Relaxed surfaces of VO2 (P42/mnm)

Miller indices refer to the conventional cell with roughly a = 4.5 Å, c = 2.9 Å. A slab's termination, or an adsorbate's site, needn't be the most stable one. Unless it was free, the lattice is the bulk crystal's, which may come from another functional.

A (110) slab (12 O and 6 V atoms, net moment 6 μB), relaxed in r2SCAN:
18
Lattice="2.8295 0 0 0 6.4209 0 0 0 23.5471" pbc="T T F"
O 2.712 6.415 7.262
O 1.339 1.975 8.329
O 1.339 4.433 8.329
V 1.141 6.415 8.371
V 2.76 3.204 8.703
O 0.048 6.415 9.782
O 2.807 3.204 10.436
O 1.405 1.29 11.781
V 1.405 3.204 11.781
O 1.405 5.118 11.781
V 2.82 6.415 11.781
O 0.004 3.204 13.126
O 2.762 6.415 13.779
V 0.051 3.204 14.859
O 1.471 1.975 15.233
O 1.471 4.433 15.233
V 1.669 6.415 15.191
O 0.098 6.415 16.3

A (110) slab with CO added as an adsorbate (1 C, 37 O and 18 V atoms, net moment 18 μB), relaxed in r2SCAN with the first 33 atoms held:
56
Lattice="2.8295 6.4209 0 -8.4885 0 0 0 0 23.5471" pbc="T T F"
O -2.947 6.415 6.012
O -0.118 6.415 6.012
O 2.712 6.415 6.012
O -7.149 1.975 7.079
O -4.32 1.975 7.079
O -1.49 1.975 7.079
O -4.32 4.433 7.079
O -1.49 4.433 7.079
O 1.339 4.433 7.079
V -4.518 6.415 7.121
V -1.688 6.415 7.121
V 1.141 6.415 7.121
V -5.729 3.204 7.453
V -2.899 3.204 7.453
V -0.07 3.204 7.453
O -5.611 6.415 8.532
O -2.781 6.415 8.532
O 0.048 6.415 8.532
O -5.682 3.204 9.186
O -2.852 3.204 9.186
O -0.023 3.204 9.186
O -7.083 1.29 10.531
O -4.254 1.29 10.531
O -1.424 1.29 10.531
V -4.254 3.204 10.531
V -1.424 3.204 10.531
V 1.405 3.204 10.531
O -4.254 5.118 10.531
O -1.424 5.118 10.531
O 1.405 5.118 10.531
V -2.839 6.415 10.531
V -0.01 6.415 10.531
V 2.82 6.415 10.531
O -5.688 3.209 11.895
O -2.847 3.21 11.86
O -0.029 3.192 11.863
O -5.639 0 12.517
O -5.581 6.404 12.477
O -2.787 0 12.58
V -2.886 3.208 13.586
V -0.082 3.192 13.591
V -5.732 3.209 13.679
V -4.473 6.408 13.814
V -4.489 0.008 13.92
O -4.269 1.968 13.936
O -7.195 1.961 13.956
O -1.499 1.986 14.003
O -4.269 4.444 13.961
O -1.484 4.439 13.97
O 1.284 4.433 13.959
V 1.158 6.401 14.046
O -5.729 0.032 15.034
O 2.672 6.379 14.998
O -0.112 6.413 15.116
C -5.719 3.218 16.028
O -5.701 3.238 17.15

A (110) slab (36 O and 18 V atoms, net moment 18 μB), relaxed in r2SCAN with the first 33 atoms held:
54
Lattice="2.8295 6.4209 0 -8.4885 0 0 0 0 23.5471" pbc="T T F"
O -2.947 6.415 6.012
O -0.118 6.415 6.012
O 2.712 6.415 6.012
O -7.149 1.975 7.079
O -4.32 1.975 7.079
O -1.49 1.975 7.079
O -4.32 4.433 7.079
O -1.49 4.433 7.079
O 1.339 4.433 7.079
V -4.518 6.415 7.121
V -1.688 6.415 7.121
V 1.141 6.415 7.121
V -5.729 3.204 7.453
V -2.899 3.204 7.453
V -0.07 3.204 7.453
O -5.611 6.415 8.532
O -2.781 6.415 8.532
O 0.048 6.415 8.532
O -5.682 3.204 9.186
O -2.852 3.204 9.186
O -0.023 3.204 9.186
O -7.083 1.29 10.531
O -4.254 1.29 10.531
O -1.424 1.29 10.531
V -4.254 3.204 10.531
V -1.424 3.204 10.531
V 1.405 3.204 10.531
O -4.254 5.118 10.531
O -1.424 5.118 10.531
O 1.405 5.118 10.531
V -2.839 6.415 10.531
V -0.01 6.415 10.531
V 2.82 6.415 10.531
O -5.684 3.209 11.883
O -2.854 3.212 11.876
O -0.026 3.192 11.878
O -5.574 6.412 12.486
O -2.812 6.414 12.526
O 0.042 6.417 12.586
V -5.736 3.211 13.617
V -2.904 3.207 13.606
V -0.074 3.195 13.612
V -4.481 6.414 13.834
V -1.671 6.415 13.933
O -7.155 1.976 14
O -4.32 1.98 13.978
O -1.509 1.989 14.001
O -4.327 4.426 14.008
O -1.488 4.434 13.975
O 1.321 4.421 13.995
V 1.151 6.414 14.056
O -2.909 6.415 15.039
O 2.661 6.414 15.003
O -0.122 6.414 15.118
